Relaxed structures from a DFT study of the aqueous equilibrium [MoF5(H2O)]⁻ + F⁻ ⇌ [MoF6]²⁻ + H2O

They can include metastable forms and fragments. Learned potentials proposed many of the starting structures.

A dissolved species (6 F and 1 Mo atoms, charge -2, triplet), relaxed in B3LYP-D4 in a continuum of water:
7
pbc="F F F"
Mo 0 0 0
F -1.813 0.478 -0.618
F 0.704 0.096 -1.843
F -0.703 -0.097 1.843
F 1.813 -0.478 0.618
F -0.472 -1.904 -0.229
F 0.472 1.904 0.229

A dissolved species (6 F and 1 Mo atoms, charge -2, singlet), relaxed in B3LYP-D4 in a continuum of water:
7
pbc="F F F"
Mo 0 0 0
F -0.575 0.594 1.695
F 1.915 -0.004 0.648
F 0.208 1.913 -0.614
F 0.575 -0.594 -1.695
F -1.915 0.004 -0.648
F -0.208 -1.914 0.614

A dissolved species with 12 outer waters (6 F, 24 H, 1 Mo and 12 O atoms, charge -2, triplet), relaxed in B3LYP-D4 in a continuum of water:
43
pbc="F F F"
Mo -1.303 -0.498 0.928
F -2.726 0.828 0.404
F 0.038 0.517 -0.064
F -2.616 -1.546 1.88
F 0.177 -1.79 1.465
F -1.645 -1.523 -0.701
F -0.933 0.555 2.529
O -1.612 2.031 -3.318
H -1.907 2.418 -4.156
H -2.012 1.118 -3.275
O -0.895 -1.822 -4.87
H -0.963 -1.459 -5.766
H -0.004 -1.535 -4.542
O 1.26 2.234 2.37
H 0.437 1.738 2.544
H 1.042 2.786 1.582
O 1.037 -5.226 4.246
H 1.868 -5.321 3.758
H 0.808 -4.266 4.163
O 0.937 1.302 -2.518
H 0.68 1.042 -1.61
H 0.096 1.637 -2.905
O -1.92 3.119 -0.776
H -2.23 2.311 -0.307
H -1.832 2.827 -1.711
O 1.48 -1.033 -3.794
H 1.31 -0.165 -3.338
H 2.177 -0.846 -4.441
O -2.543 -0.491 -3.105
H -1.992 -0.991 -3.755
H -2.266 -0.835 -2.232
O 0.332 -2.582 4.069
H 1.085 -2.025 4.375
H 0.222 -2.328 3.127
O 2.476 -0.263 2.016
H 1.711 -0.812 1.748
H 2.121 0.656 2.042
O 0.564 3.777 0.164
H -0.34 3.542 -0.173
H 0.507 4.716 0.396
O 2.529 -0.964 4.662
H 2.571 -0.655 3.72
H 2.277 -0.178 5.17

A dissolved species with 12 outer waters (6 F, 24 H, 1 Mo and 12 O atoms, charge -2, triplet), relaxed in B3LYP-D4 in a continuum of water:
43
pbc="F F F"
Mo -0.299 -1.055 -1.792
F -1.947 -1.972 -1.301
F -0.41 -1.725 -3.614
F -0.201 -0.353 0.021
F 1.348 -0.096 -2.194
F 0.783 -2.672 -1.284
F -1.386 0.581 -2.325
O 0.772 -3.714 1.201
H 0.94 -2.916 1.745
H 0.85 -3.383 0.277
O 1.441 3.822 -1.498
H 1.927 3.072 -1.065
H 1.656 4.603 -0.967
O -0.963 2.566 1.672
H -1.055 2.709 0.692
H -1.157 3.426 2.072
O 2.617 1.629 -0.381
H 2.174 0.946 -0.918
H 2.228 1.559 0.524
O 2.826 2.976 4.189
H 2.256 2.924 4.971
H 2.34 2.47 3.492
O -1.776 -1.536 3.317
H -1.92 -2.054 4.122
H -1.942 -2.168 2.572
O 0.814 -1.107 2.403
H 0.507 -0.886 1.497
H -0.035 -1.223 2.892
O -1.143 2.952 -1.01
H -1.225 2.098 -1.486
H -0.24 3.286 -1.229
O -1.988 -3.286 1.197
H -2.083 -2.818 0.344
H -1.036 -3.545 1.215
O 0.78 -4.052 -4.523
H 0.531 -4.121 -5.456
H 0.353 -3.227 -4.216
O 1.54 1.604 2.183
H 1.362 0.665 2.418
H 0.64 1.989 2.022
O -3.357 0.372 -4.174
H -2.651 0.471 -3.499
H -3.874 1.188 -4.108
